Relaxed surfaces of Sc2Ti2O7 (Fd-3m)

Miller indices refer to the conventional cell with roughly a = 9.8 Å. A slab's termination, or an adsorbate's site, needn't be the most stable one. Unless it was free, the lattice is the bulk crystal's, which may come from another functional.

A (211) slab (84 O, 24 Sc and 24 Ti atoms), relaxed in r2SCAN+rVV10 with the first 56 atoms held:
132
Lattice="6.91 0 0 0 16.9259 0 0 0 26.8684" pbc="T T F"
O 3.714 1.905 11.29
O 6.651 1.905 11.29
O 3.714 6.136 11.29
O 6.651 6.136 11.29
Ti 0 0 11.439
Ti 3.455 0 11.439
Sc 0 8.463 11.439
Sc 3.455 8.463 11.439
O 0.259 10.79 11.589
O 3.196 10.79 11.589
O 0.259 15.021 11.589
O 3.196 15.021 11.589
O 5.182 3.737 12.138
O 5.182 16.432 12.138
O 1.727 3.526 12.437
Sc 1.727 5.642 12.437
Ti 5.182 5.642 12.437
O 1.727 7.758 12.437
Ti 1.727 14.105 12.437
Sc 5.182 14.105 12.437
O 5.182 7.547 12.735
O 5.182 11.778 12.735
O 0.259 0.494 13.285
O 3.196 0.494 13.285
O 0.259 13.189 13.285
O 3.196 13.189 13.285
Sc 0 2.821 13.434
Sc 3.455 2.821 13.434
Ti 0 11.284 13.434
Ti 3.455 11.284 13.434
O 3.714 5.148 13.584
O 6.651 5.148 13.584
O 3.714 9.379 13.584
O 6.651 9.379 13.584
O 1.727 10.79 14.133
O 1.727 15.021 14.133
Ti 1.727 0 14.432
Sc 5.182 0 14.432
O 5.182 2.116 14.432
Sc 1.727 8.463 14.432
Ti 5.182 8.463 14.432
O 5.182 14.81 14.432
O 1.727 1.905 14.73
O 1.727 6.136 14.73
O 3.714 7.547 15.28
O 6.651 7.547 15.28
O 3.714 11.778 15.28
O 6.651 11.778 15.28
Ti 0 5.642 15.429
Ti 3.455 5.642 15.429
Sc 0 14.105 15.429
Sc 3.455 14.105 15.429
O 0.259 3.737 15.578
O 3.196 3.737 15.578
O 0.259 16.432 15.578
O 3.196 16.432 15.578
O 0.764 9.236 6.903
O 3.505 8.359 7.238
O 4.602 1.083 7.374
O 3.288 4.704 7.387
Sc 3.497 2.81 7.733
Ti 1.937 8.204 8.02
Ti 0.264 10.57 8.004
O 1.496 6.347 8.099
O 5.145 14.752 8.196
Ti 5.128 16.565 8.342
O 1.878 1.98 8.517
O 5.541 10.321 8.568
Sc 4.92 8.278 8.713
O 0.6 12.278 8.659
O 1.803 14.943 8.683
O 5.144 6.169 8.798
Sc 1.761 0.001 8.867
Ti 3.265 5.578 8.97
O 1.537 9.901 9.233
O 3.467 12.024 9.347
Ti 0.068 5.945 9.398
O 6.632 16.759 9.373
O 3.77 3.666 9.534
O 0.071 7.851 9.457
Sc 0.117 14.05 9.479
Sc 3.508 14.074 9.539
O 3.767 16.572 9.532
O 6.538 3.834 9.575
O 3.082 7.803 9.577
O 1.729 5.062 10.179
Ti 1.983 11.432 10.225
Sc 1.495 3.055 10.304
O 5.311 13.394 10.545
Ti 5.218 2.961 10.556
Sc 5.111 11.242 10.614
O 5.121 9.179 10.698
O 1.718 0.315 10.83
O 1.654 13.169 10.752
O 5.173 5.326 16.038
O 5.109 9.398 16.117
O 1.666 13.389 16.171
Ti 1.763 2.681 16.313
O 1.856 9.174 16.324
Sc 1.656 11.326 16.254
Sc 4.95 2.587 16.565
Ti 5.438 11.136 16.643
O 5.184 0.58 16.689
O 3.083 1.808 17.294
O 0.315 1.976 17.335
O 0.312 5.996 17.336
Sc 0.053 8.494 17.329
O 6.537 14.765 17.292
Sc 3.572 8.518 17.39
O 3.526 14.717 17.411
O 3.177 5.809 17.495
O 0.012 10.543 17.521
Ti 3.523 16.623 17.47
O 4.992 12.667 17.635
Ti 6.72 0.064 17.899
Sc 5.216 5.641 18.002
O 1.689 16.399 18.07
O 5.258 7.625 18.186
O 4.055 10.29 18.209
Sc 1.465 14.29 18.155
O 2.086 12.247 18.301
O 5.333 3.662 18.351
Ti 1.673 6.002 18.527
O 1.69 7.816 18.672
Ti 5.392 14.363 18.849
O 4.951 16.221 18.769
Ti 3.719 11.998 18.865
Sc 0.042 2.832 19.135
O 6.743 0.938 19.482
O 1.147 4.559 19.494
O 0.05 14.208 19.63
O 4.219 13.332 19.965

A (210) slab (70 O, 20 Sc and 20 Ti atoms), relaxed in r2SCAN+rVV10 with the first 40 atoms held:
110
Lattice="9.7722 0 0 -4.8861 10.9256 0 0 0 25.8256" pbc="T T F"
O 3.665 5.08 10.947
O 6.108 4.589 11.11
O -3.299 10.379 11.274
O 0.856 10.379 11.274
O 3.665 10.379 11.274
O 1.222 5.244 11.438
O -1.222 4.753 11.601
Sc 2.443 3.278 11.82
Ti 7.329 3.278 11.82
Ti 0 8.74 11.82
Sc 4.886 8.74 11.82
O 6.108 1.802 12.039
O 3.665 1.312 12.203
O -0.856 7.102 12.367
O 3.299 7.102 12.367
O 6.108 7.102 12.367
O 8.551 1.966 12.53
O 1.222 1.475 12.694
Ti 2.443 0 12.913
Sc 7.329 0 12.913
Ti 0 5.463 12.913
Sc 4.886 5.463 12.913
O -1.222 9.45 13.132
O 1.222 8.96 13.296
O 0.856 3.824 13.459
O 3.665 3.824 13.459
O 6.473 3.824 13.459
O -3.665 9.614 13.623
O 3.665 9.123 13.786
Ti 0 2.185 14.005
Sc 4.886 2.185 14.005
Sc -2.443 7.648 14.005
Ti 2.443 7.648 14.005
O 1.222 6.173 14.225
O -1.222 5.682 14.388
O 3.299 0.546 14.552
O 6.108 0.546 14.552
O 8.916 0.546 14.552
O 3.665 6.336 14.715
O 6.108 5.846 14.879
O 1.643 1.263 6.972
Ti 0.313 0.177 7.427
O 5.013 9.19 7.383
O 8.45 0.979 7.53
Sc 7.23 5.106 7.845
O -1.087 3.802 7.939
O -1.931 8.764 8.058
O 3.305 3.888 8.194
O 5.384 6.014 8.337
O 1.077 9.132 8.264
O 6.16 3.523 8.382
Ti 7.569 2.22 8.574
Ti 4.95 7.813 8.575
Sc 2.536 1.997 8.668
Sc -0.132 7.804 8.839
O 1.25 5.961 9.026
O 0.859 0.24 9.14
O -1.48 6.047 9.211
Ti 4.572 4.298 9.31
O 3.552 0.337 9.445
O 6.381 0.981 9.367
Ti -2.447 9.722 9.444
O 3.439 7.902 9.55
Sc -0.029 4.43 9.693
Sc 2.112 9.778 9.69
O 5.983 8.201 10.013
O 8.391 2.565 10.157
O 4.117 2.707 10.187
O 1.297 2.771 10.162
O -1.258 8.636 10.424
Ti 2.346 6.412 10.456
Ti 4.92 1.089 10.661
O 1.209 7.938 10.652
Sc 0.142 1.037 10.978
Sc -2.383 6.432 10.981
Sc 2.194 4.418 14.957
Sc 0.149 9.791 15.01
Ti 4.865 9.783 15.021
Ti 7.344 4.452 15.059
O -1.151 3.099 15.214
O 1.226 2.252 15.42
O -3.657 8.189 15.481
O -1.092 8.208 15.585
O 1.545 8.264 15.633
O 5.93 3.001 15.664
Ti 4.913 6.849 16.115
O 3.414 2.882 16.276
O 3.942 8.489 16.302
Ti 2.49 1.097 16.497
Sc 0.388 6.828 16.525
O -3.901 10.529 16.549
Sc 6.799 1.297 16.611
O 1.015 4.85 16.56
Sc 0.106 3.084 16.91
O 1.325 10.384 16.916
O 7.602 4.732 17.022
Sc -2.362 8.862 16.973
Ti 4.912 3.489 17.107
O -1.426 10.65 17.125
O 4.986 5.361 17.37
Ti 2.387 8.95 17.422
O 8.531 1.654 17.54
O 6.041 7.509 17.822
O 1.428 1.761 17.936
O -1.274 7.069 17.971
O 1.494 7.548 18.041
O 5.653 2.272 18.086
Ti -2.7 6.063 18.108
Sc -0.061 0.265 18.164
O 3.558 9.796 18.585

A (211) slab (126 O, 36 Sc and 36 Ti atoms), relaxed in r2SCAN+rVV10 with the first 70 atoms held:
198
Lattice="6.91 0 0 0 16.9259 0 0 0 32.8526" pbc="T T F"
Sc 0 2.821 13.434
Sc 3.455 2.821 13.434
Ti 0 11.284 13.434
Ti 3.455 11.284 13.434
O 3.714 5.148 13.584
O 6.651 5.148 13.584
O 3.714 9.379 13.584
O 6.651 9.379 13.584
O 1.727 10.79 14.133
O 1.727 15.021 14.133
Ti 1.727 0 14.432
Sc 5.182 0 14.432
O 5.182 2.116 14.432
Sc 1.727 8.463 14.432
Ti 5.182 8.463 14.432
O 5.182 14.81 14.432
O 1.727 1.905 14.73
O 1.727 6.136 14.73
O 3.714 7.547 15.28
O 6.651 7.547 15.28
O 3.714 11.778 15.28
O 6.651 11.778 15.28
Ti 0 5.642 15.429
Ti 3.455 5.642 15.429
Sc 0 14.105 15.429
Sc 3.455 14.105 15.429
O 0.259 3.737 15.578
O 3.196 3.737 15.578
O 0.259 16.432 15.578
O 3.196 16.432 15.578
O 5.182 5.148 16.128
O 5.182 9.379 16.128
Ti 1.727 2.821 16.426
Sc 5.182 2.821 16.426
O 1.727 9.168 16.426
Sc 1.727 11.284 16.426
Ti 5.182 11.284 16.426
O 1.727 13.4 16.426
O 5.182 0.494 16.725
O 5.182 13.189 16.725
O 0.259 1.905 17.274
O 3.196 1.905 17.274
O 0.259 6.136 17.274
O 3.196 6.136 17.274
Ti 0 0 17.424
Ti 3.455 0 17.424
Sc 0 8.463 17.424
Sc 3.455 8.463 17.424
O 3.714 10.79 17.573
O 6.651 10.79 17.573
O 3.714 15.021 17.573
O 6.651 15.021 17.573
O 1.727 3.737 18.122
O 1.727 16.432 18.122
O 5.182 3.526 18.421
Ti 1.727 5.642 18.421
Sc 5.182 5.642 18.421
O 5.182 7.758 18.421
Sc 1.727 14.105 18.421
Ti 5.182 14.105 18.421
O 1.727 7.547 18.72
O 1.727 11.778 18.72
O 3.714 0.494 19.269
O 6.651 0.494 19.269
O 3.714 13.189 19.269
O 6.651 13.189 19.269
Sc 0 2.821 19.418
Sc 3.455 2.821 19.418
Ti 0 11.284 19.418
Ti 3.455 11.284 19.418
O 0.686 9.225 6.888
O 3.493 8.482 7.315
O 4.715 1.11 7.545
O 3.362 4.669 7.734
Sc 3.51 2.736 7.854
Ti 0.218 10.634 7.946
Ti 1.905 8.315 8.035
O 1.501 6.431 8.122
O 5.313 14.867 8.261
O 1.806 1.93 8.353
O 0.555 12.331 8.528
O 1.847 14.855 8.581
Ti 5.206 16.704 8.626
O 5.528 10.353 8.652
O 5.167 6.27 8.835
Sc 4.899 8.347 8.797
Sc 1.851 16.9 8.889
Ti 3.139 5.773 9.114
O 1.543 9.984 9.097
O 6.484 3.797 9.446
Ti 0.028 6.041 9.39
O 3.439 12.087 9.369
Sc 0.153 14.131 9.372
Sc 3.625 14.129 9.373
O 6.872 16.637 9.431
O 3.659 16.263 9.481
O 0.077 7.921 9.552
O 3.052 7.806 9.654
O 3.645 3.094 9.849
Sc 1.536 2.957 10.228
O 1.724 5.031 10.171
Ti 1.902 11.445 10.233
O 5.044 0.933 10.529
Ti 5.37 2.866 10.477
Sc 4.992 11.269 10.531
O 5.393 13.388 10.583
O 1.994 0.689 10.832
O 5.027 9.165 10.814
O 1.466 13.141 10.816
O 3.786 6.001 11.159
O 6.68 6.039 11.274
Ti 6.766 0.183 11.443
O 0.035 2.128 11.366
O 0.322 10.73 11.442
Ti 3.618 16.797 11.415
Sc 6.829 8.604 11.522
O 3.054 10.805 11.531
O 3.287 14.962 11.515
O 0.627 15.386 11.52
Sc 3.545 8.142 11.644
O 5.049 3.54 12.177
O 5.295 16.181 12.287
Sc 1.56 5.578 12.439
Ti 5.097 5.569 12.354
Ti 1.642 14.154 12.384
O 1.807 3.531 12.469
O 1.681 7.743 12.466
Sc 5.056 14.002 12.475
O 5.161 7.405 12.841
O 5.169 11.657 12.758
O 3.31 0.63 13.155
O 0.187 13.231 13.238
O 3.198 13.191 13.248
O 0.225 0.577 13.278
O 0.225 5.065 19.575
O 0.187 9.337 19.615
O 3.198 9.377 19.605
O 3.31 5.012 19.698
O 5.161 15.163 20.012
O 5.169 10.911 20.094
Sc 1.56 0.064 20.413
O 1.807 2.111 20.383
Sc 5.056 8.566 20.378
O 1.681 14.825 20.386
Ti 5.097 0.073 20.498
Ti 1.642 8.414 20.468
O 5.295 6.387 20.566
O 5.049 2.102 20.675
Sc 3.545 14.426 21.209
O 0.627 7.182 21.333
O 3.287 7.606 21.337
O 3.054 11.763 21.321
Sc 6.829 13.964 21.331
Ti 6.766 5.459 21.409
Ti 3.618 5.771 21.438
O 0.322 11.838 21.411
O 0.035 3.513 21.487
O 6.68 16.528 21.579
O 3.786 16.567 21.694
O 1.994 4.953 22.021
O 1.466 9.427 22.036
O 5.027 13.403 22.039
O 5.044 4.709 22.323
O 5.393 9.179 22.269
Sc 4.992 11.298 22.322
Ti 5.37 2.776 22.375
Sc 1.536 2.685 22.624
Ti 1.902 11.123 22.62
O 1.724 0.611 22.681
O 3.645 2.548 23.003
O 3.052 14.762 23.199
O 0.077 14.647 23.301
O 6.484 1.845 23.406
O 6.872 5.931 23.422
O 3.659 6.305 23.371
Sc 0.153 8.437 23.481
Sc 3.625 8.439 23.479
O 3.439 10.48 23.484
Ti 0.028 16.527 23.462
Ti 3.139 16.795 23.739
O 1.543 12.583 23.755
Sc 1.851 5.668 23.964
O 5.167 16.297 24.017
Sc 4.899 14.221 24.056
Ti 5.206 5.864 24.227
O 5.528 12.215 24.201
O 1.847 7.713 24.271
O 0.555 10.237 24.325
O 1.806 3.712 24.5
O 5.313 7.701 24.591
O 1.501 16.136 24.731
Ti 1.905 14.253 24.818
Ti 0.218 11.934 24.906
Sc 3.51 2.906 24.998
O 3.362 0.973 25.118
O 4.715 4.532 25.307
O 3.493 14.086 25.538
O 0.686 13.343 25.965

A (210) slab (112 O, 32 Sc and 32 Ti atoms), relaxed in r2SCAN+rVV10 with the first 62 atoms held:
176
Lattice="9.7722 0 0 -4.8861 10.9256 0 0 0 32.381" pbc="T T F"
O -1.222 9.45 13.132
O 1.222 8.96 13.296
O 0.856 3.824 13.459
O 3.665 3.824 13.459
O 6.473 3.824 13.459
O -3.665 9.614 13.623
O 3.665 9.123 13.786
Ti 0 2.185 14.005
Sc 4.886 2.185 14.005
Sc -2.443 7.648 14.005
Ti 2.443 7.648 14.005
O 1.222 6.173 14.225
O -1.222 5.682 14.388
O 3.299 0.546 14.552
O 6.108 0.546 14.552
O 8.916 0.546 14.552
O 3.665 6.336 14.715
O 6.108 5.846 14.879
Sc 2.443 4.37 15.098
Ti 7.329 4.37 15.098
Sc 0 9.833 15.098
Ti 4.886 9.833 15.098
O -1.222 2.895 15.317
O 1.222 2.404 15.481
O -1.222 8.194 15.644
O 1.587 8.194 15.644
O 5.742 8.194 15.644
O 6.108 3.059 15.808
O 3.665 2.568 15.971
Ti 2.443 1.093 16.19
Sc 7.329 1.093 16.19
Sc 0 6.555 16.19
Ti 4.886 6.555 16.19
O -3.665 10.543 16.41
O 3.665 10.052 16.573
O -1.587 4.917 16.737
O 1.222 4.917 16.737
O 4.03 4.917 16.737
O -1.222 10.706 16.9
O 1.222 10.216 17.064
Sc 0 3.278 17.283
Ti 4.886 3.278 17.283
Sc -2.443 8.74 17.283
Ti 2.443 8.74 17.283
O 3.665 7.265 17.502
O 6.108 6.775 17.666
O 1.587 1.639 17.829
O 5.742 1.639 17.829
O 8.551 1.639 17.829
O 1.222 7.429 17.993
O -1.222 6.938 18.156
Sc 0 0 18.376
Ti 4.886 0 18.376
Ti -2.443 5.463 18.376
Sc 2.443 5.463 18.376
O 6.108 3.988 18.595
O 3.665 3.497 18.758
O -3.665 9.287 18.922
O -0.856 9.287 18.922
O 3.299 9.287 18.922
O -1.222 4.151 19.085
O 1.222 3.66 19.249
O 1.4 1.056 6.899
O 4.998 9 7.434
Ti -4.748 10.889 7.47
O 8.271 0.762 7.647
Sc 7.214 5.117 7.744
O 3.156 3.522 7.779
O 5.383 5.959 7.82
O -1.097 3.712 7.942
O -1.987 8.746 8.071
O 6.131 3.5 8.209
O 0.878 9.193 8.235
Ti 7.539 2.221 8.52
Sc 2.28 1.843 8.555
Ti 4.794 7.604 8.585
Ti 4.402 4.205 8.773
Sc -0.217 7.789 8.868
O 1.042 6 9.051
O 0.749 0.156 9.167
O -1.613 6.01 9.196
O 6.193 1.061 9.302
O 3.244 8.109 9.383
O 3.388 0.355 9.451
Ti -2.568 9.594 9.462
Sc 1.971 9.838 9.6
Sc -0.09 4.416 9.7
O 3.793 5.641 9.766
O 5.884 8.018 10.015
O 8.243 2.492 10.164
O 1.192 2.708 10.159
O 4.032 2.916 10.154
Ti 2.326 6.521 10.359
Ti 4.781 1.179 10.492
O -1.374 8.57 10.478
O 1.141 8.018 10.618
Sc 0.032 1.057 10.965
Sc -2.427 6.528 10.982
O 6.08 4.805 11.149
O 0.605 10.429 11.182
O -3.39 10.276 11.323
O 3.575 10.417 11.311
O 1.459 5.184 11.466
O -1.15 4.669 11.563
Ti 7.111 3.37 11.744
Sc 2.347 3.118 11.884
Ti 0.021 8.795 11.871
O 6.051 1.822 12.004
Sc 4.865 8.82 11.994
O 3.602 1.363 12.139
O 3.364 7.039 12.204
O -0.872 7.063 12.371
O 6.091 7.154 12.53
O 8.489 2.034 12.584
O 1.198 1.464 12.682
Ti -2.39 10.877 12.802
Sc 7.362 0.231 12.875
Ti 0.075 5.46 12.868
Sc 4.897 5.555 13.03
Sc 4.886 7.586 19.299
Sc 7.333 2.082 19.491
Ti -0.002 7.627 19.475
O 3.713 0.8 19.68
Ti 2.46 2.311 19.659
O 6.174 0.23 19.881
O 3.578 6.029 20.002
O 6.423 6.054 19.969
O 0.705 5.989 20.092
O 8.593 0.344 20.174
O 1.261 0.903 20.198
Sc 4.927 4.36 20.317
Sc -2.261 9.991 20.428
O 1.292 8.42 20.501
Ti -0.133 4.232 20.594
Ti 2.517 9.836 20.793
O 6.079 2.795 20.972
O -1.436 7.925 20.953
O -0.854 2.58 21.165
O 3.217 2.904 21.3
Sc 5.074 1.048 21.537
O 5.66 7.869 21.46
Ti -0.008 0.91 21.573
Sc 2.072 6.59 21.591
Ti -2.59 6.69 21.591
O -1.402 5.188 21.748
O 3.263 8.32 21.896
O 1.064 4.437 22.048
O -3.707 10.228 21.962
O 5.689 5.179 22.147
O 1.354 10.357 22.194
O -1.167 10.529 22.154
O 3.757 10.644 22.642
Ti 4.828 8.935 22.741
Sc 6.7 3.551 23.022
O 0.86 1.723 23.108
O 3.155 5.201 23.111
O 0.728 7.085 23.06
Ti 2.359 3.382 23.205
Sc 0.165 9.035 23.23
O 6.139 1.659 23.329
Sc 2.383 0.155 23.533
Sc -0.121 5.287 23.453
O -2.268 6.985 23.554
Ti 4.806 5.68 23.671
Ti 7.151 0.209 23.92
O 3.222 1.979 23.9
O -1.413 3.811 24.08
O 5.013 7.512 24.137
O -3.901 9.724 24.348
O 1.182 3.963 24.567
O 5.579 4.424 24.567
O -1.469 9.324 24.574
O 1.334 9.81 24.643
Sc -0.218 2.436 24.683
Ti -2.885 8.245 24.689
O 8.343 0.96 25.066

A (100) slab (42 O, 12 Sc and 12 Ti atoms), relaxed in r2SCAN+rVV10 with the first 26 atoms held:
66
Lattice="6.91 0 0 0 6.91 0 0 0 29.5583" pbc="T T F"
Sc 1.727 1.727 12.336
Ti 5.182 1.727 12.336
Sc 1.727 5.182 12.336
Ti 5.182 5.182 12.336
O 5.182 3.455 13.192
O 3.714 1.469 13.558
O 6.651 1.469 13.558
O 1.727 3.455 13.558
O 3.714 5.441 13.558
O 6.651 5.441 13.558
O 1.727 0 13.923
Ti 0 0 14.779
Ti 3.455 0 14.779
Sc 0 3.455 14.779
Sc 3.455 3.455 14.779
O 5.182 0 15.635
O 0.259 1.469 16.001
O 3.196 1.469 16.001
O 5.182 3.455 16.001
O 0.259 5.441 16.001
O 3.196 5.441 16.001
O 1.727 3.455 16.366
Ti 1.727 1.727 17.222
Sc 5.182 1.727 17.222
Ti 1.727 5.182 17.222
Sc 5.182 5.182 17.222
O 0.123 2.093 6.945
O 3.332 2.093 6.945
Sc 5.182 1.78 7.548
Ti 1.727 1.911 7.708
O 0.047 5.32 8.709
O 3.408 5.32 8.709
O 1.727 0.558 8.852
O 5.182 0.519 8.986
O 5.182 3.249 8.961
O 1.727 3.214 9.107
Ti 3.492 3.837 9.555
Ti 6.873 3.837 9.555
Sc 0.001 0.014 9.994
Sc 3.454 0.014 9.994
O 3.534 2.054 11.049
O 6.831 2.054 11.049
O 3.538 4.809 11.159
O 6.827 4.809 11.159
O 1.727 6.856 11.304
O 5.182 6.875 11.564
O 1.727 6.875 17.994
O 5.182 6.856 18.254
O 0.083 4.809 18.399
O 3.372 4.809 18.399
O 0.079 2.054 18.51
O 3.376 2.054 18.51
Sc 3.456 0.014 19.564
Sc 6.909 0.014 19.564
Ti 0.037 3.837 20.003
Ti 3.418 3.837 20.003
O 5.182 3.214 20.451
O 1.727 0.519 20.572
O 1.727 3.249 20.597
O 5.182 0.558 20.706
O 3.502 5.32 20.85
O 6.863 5.32 20.85
Ti 5.182 1.911 21.85
Sc 1.727 1.78 22.011
O 3.578 2.093 22.613
O 6.787 2.093 22.613

A (100) slab (70 O, 20 Sc and 20 Ti atoms), relaxed in r2SCAN+rVV10 with the first 40 atoms held:
110
Lattice="6.91 0 0 0 6.91 0 0 0 39.3304" pbc="T T F"
O 5.182 0 15.635
O 0.259 1.469 16.001
O 3.196 1.469 16.001
O 5.182 3.455 16.001
O 0.259 5.441 16.001
O 3.196 5.441 16.001
O 1.727 3.455 16.366
Ti 1.727 1.727 17.222
Sc 5.182 1.727 17.222
Ti 1.727 5.182 17.222
Sc 5.182 5.182 17.222
O 1.727 0 18.078
O 5.182 0 18.444
O 0.259 1.986 18.444
O 3.196 1.986 18.444
O 0.259 4.924 18.444
O 3.196 4.924 18.444
O 5.182 3.455 18.809
Sc 0 0 19.665
Sc 3.455 0 19.665
Ti 0 3.455 19.665
Ti 3.455 3.455 19.665
O 1.727 3.455 20.521
O 1.727 0 20.887
O 3.714 1.986 20.887
O 6.651 1.986 20.887
O 3.714 4.924 20.887
O 6.651 4.924 20.887
O 5.182 0 21.252
Sc 1.727 1.727 22.108
Ti 5.182 1.727 22.108
Sc 1.727 5.182 22.108
Ti 5.182 5.182 22.108
O 5.182 3.455 22.964
O 3.714 1.469 23.33
O 6.651 1.469 23.33
O 1.727 3.455 23.33
O 3.714 5.441 23.33
O 6.651 5.441 23.33
O 1.727 0 23.696
O 0.13 1.981 6.966
O 3.325 1.981 6.966
Sc 5.182 1.7 7.566
Ti 1.727 1.796 7.739
O 0.06 5.235 8.672
O 3.395 5.235 8.672
O 1.727 0.451 8.899
O 5.182 0.406 8.975
O 5.182 3.197 8.955
O 1.727 3.121 9.115
Ti 3.48 3.771 9.556
Ti 6.885 3.771 9.556
Sc 3.467 6.772 9.987
Sc 6.898 6.772 9.987
O 3.616 1.983 10.929
O 6.749 1.983 10.929
O 3.521 4.748 11.158
O 6.844 4.748 11.158
O 1.727 6.806 11.37
O 5.182 6.769 11.537
Ti 5.182 1.732 11.951
Ti 5.182 5.024 12.368
Sc 1.727 1.536 12.487
Sc 1.727 5.253 12.58
O 5.182 3.32 13.092
O 3.714 1.325 13.413
O 6.651 1.325 13.413
O 1.727 3.4 13.6
O 3.753 5.362 13.597
O 6.612 5.362 13.597
O 1.727 6.834 14.046
Ti 3.52 0.082 14.729
Ti 6.845 0.082 14.729
Sc 0.043 3.569 14.859
Sc 3.412 3.569 14.859
Sc 3.498 3.569 24.471
Sc 6.867 3.569 24.471
Ti 0.065 0.082 24.601
Ti 3.39 0.082 24.601
O 5.182 6.834 25.285
O 5.182 3.4 25.73
O 0.298 5.362 25.733
O 3.157 5.362 25.733
O 0.259 1.325 25.918
O 3.196 1.325 25.918
O 1.727 3.32 26.239
Sc 5.182 1.536 26.844
Sc 5.182 5.253 26.75
Ti 1.727 5.024 26.962
Ti 1.727 1.732 27.379
O 1.727 6.769 27.793
O 5.182 6.806 27.961
O 0.066 4.748 28.173
O 3.389 4.748 28.173
O 0.161 1.983 28.401
O 3.294 1.983 28.401
Sc 0.012 6.772 29.343
Sc 3.443 6.772 29.343
Ti 0.025 3.771 29.774
Ti 3.43 3.771 29.774
O 5.182 3.121 30.215
O 1.727 0.406 30.355
O 5.182 0.451 30.432
O 1.727 3.197 30.375
O 3.515 5.235 30.659
O 6.85 5.235 30.659
Ti 5.182 1.796 31.592
Sc 1.727 1.7 31.765
O 3.585 1.981 32.364
O 6.78 1.981 32.364

A (310) slab (98 O, 28 Sc and 28 Ti atoms), relaxed in r2SCAN+rVV10 with the first 58 atoms held:
154
Lattice="9.7722 0 0 0 15.4512 0 0 0 25.7158" pbc="T T F"
O 8.551 5.292 10.887
O 6.108 13.018 10.887
O 1.587 0 11.313
O 5.742 0 11.313
O 8.551 0 11.313
Sc 2.443 3.863 11.313
Ti 7.329 3.863 11.313
O 3.299 7.726 11.313
O 6.108 7.726 11.313
O 8.916 7.726 11.313
Sc 2.443 11.588 11.313
Ti 7.329 11.588 11.313
O 6.108 2.433 11.738
O 8.551 10.159 11.738
O 3.665 1.971 11.97
O 1.222 9.696 11.97
Ti 0 6.18 12.085
Sc 4.886 6.18 12.085
Sc 0 13.906 12.085
Ti 4.886 13.906 12.085
O 8.551 2.665 12.201
O 6.108 10.39 12.201
O 1.222 2.202 12.432
O 3.665 9.928 12.432
Ti 2.443 0.773 12.858
Sc 7.329 0.773 12.858
O 0.856 4.635 12.858
O 3.665 4.635 12.858
O 6.473 4.635 12.858
Ti 2.443 8.498 12.858
Sc 7.329 8.498 12.858
O 1.222 12.361 12.858
O 4.03 12.361 12.858
O 8.185 12.361 12.858
O 1.222 7.069 13.284
O 3.665 14.794 13.284
O 8.551 6.606 13.515
O 6.108 14.332 13.515
Ti 0 3.09 13.63
Sc 4.886 3.09 13.63
Sc 0 10.816 13.63
Ti 4.886 10.816 13.63
O 3.665 7.3 13.746
O 1.222 15.026 13.746
O 6.108 6.837 13.977
O 8.551 14.563 13.977
O 3.299 1.545 14.403
O 6.108 1.545 14.403
O 8.916 1.545 14.403
Sc 2.443 5.408 14.403
Ti 7.329 5.408 14.403
O 1.587 9.271 14.403
O 5.742 9.271 14.403
O 8.551 9.271 14.403
Sc 2.443 13.133 14.403
Ti 7.329 13.133 14.403
O 8.551 3.978 14.829
O 6.108 11.704 14.829
O 8.584 1.282 7.109
Ti 9.751 15.435 7.319
O 3.44 3.677 7.521
O 1.358 11.367 7.557
O 6.243 3.42 7.723
O 8.435 11.348 7.726
O 6.686 8.433 7.764
O 5.225 6.06 8.01
Sc 0.016 7.489 8.023
O 9.053 14.085 8.111
O 1.441 6.145 8.218
O 3.079 13.596 8.24
Ti 7.396 2.235 8.284
Ti 7.355 9.958 8.338
O 1.232 0.564 8.44
O 8.52 6.119 8.397
O 6.099 13.675 8.358
Ti 4.8 4.408 8.532
Sc 2.728 2.245 8.603
Ti 0.084 12.101 8.643
Sc 2.296 10.003 8.675
O 3.755 8.392 8.937
O 8.788 9.041 9.006
Sc 6.678 6.731 9.08
O 6.484 1.032 9.193
Sc 4.688 12.702 9.151
Sc 0.062 4.825 9.364
O 1.283 8.339 9.427
O 3.632 0.605 9.483
Ti 2.747 6.923 9.539
O 8.481 2.966 9.595
Ti 2.372 14.516 9.565
O 6.313 10.558 9.698
Sc 7.227 14.355 9.693
O 1.3 3.084 9.816
O 4.098 3.07 9.843
O 3.64 10.929 9.835
O 0.888 10.866 9.906
O 6.216 4.806 10.13
O 1.021 13.325 10.108
O 3.729 5.49 10.179
O 8.432 12.544 10.195
Ti 4.919 1.488 10.529
O 1.281 5.801 10.704
Ti 9.738 9.218 10.662
Sc 4.761 9.262 10.707
O 3.574 13.555 10.715
Sc 0.084 1.59 10.853
Sc 0.084 7.681 14.863
Sc 4.761 0.008 15.009
O 1.281 3.47 15.012
O 3.574 11.167 15.001
Ti 9.738 0.053 15.054
Ti 4.919 7.783 15.187
O 3.729 3.781 15.537
O 8.432 12.178 15.521
O 6.216 4.464 15.585
O 1.021 11.396 15.607
O 0.888 13.855 15.81
O 1.3 6.186 15.9
O 4.098 6.201 15.873
O 3.64 13.793 15.881
Sc 7.227 10.367 16.022
O 6.313 14.164 16.018
O 8.481 6.305 16.12
Ti 2.747 2.348 16.177
O 3.632 8.666 16.233
Ti 2.372 10.206 16.15
O 1.283 0.932 16.289
Sc 0.062 4.446 16.352
O 6.484 8.239 16.522
Sc 6.678 2.54 16.636
Sc 4.688 12.019 16.565
O 8.788 0.23 16.709
O 3.755 0.878 16.779
Sc 2.296 14.719 17.04
Sc 2.728 7.026 17.112
Ti 0.084 12.62 17.073
Ti 4.8 4.862 17.184
O 8.52 3.152 17.319
O 1.232 8.707 17.276
Ti 7.396 7.036 17.432
O 6.099 11.047 17.358
Ti 7.355 14.764 17.378
O 1.441 3.126 17.498
O 3.079 11.126 17.476
O 9.053 10.637 17.605
Sc 0.016 1.782 17.693
O 5.225 3.211 17.706
O 6.686 0.838 17.951
O 6.243 5.85 17.993
O 8.435 13.373 17.989
O 3.44 5.593 18.195
O 1.358 13.355 18.159
Ti 9.751 9.287 18.397
O 8.584 7.989 18.607
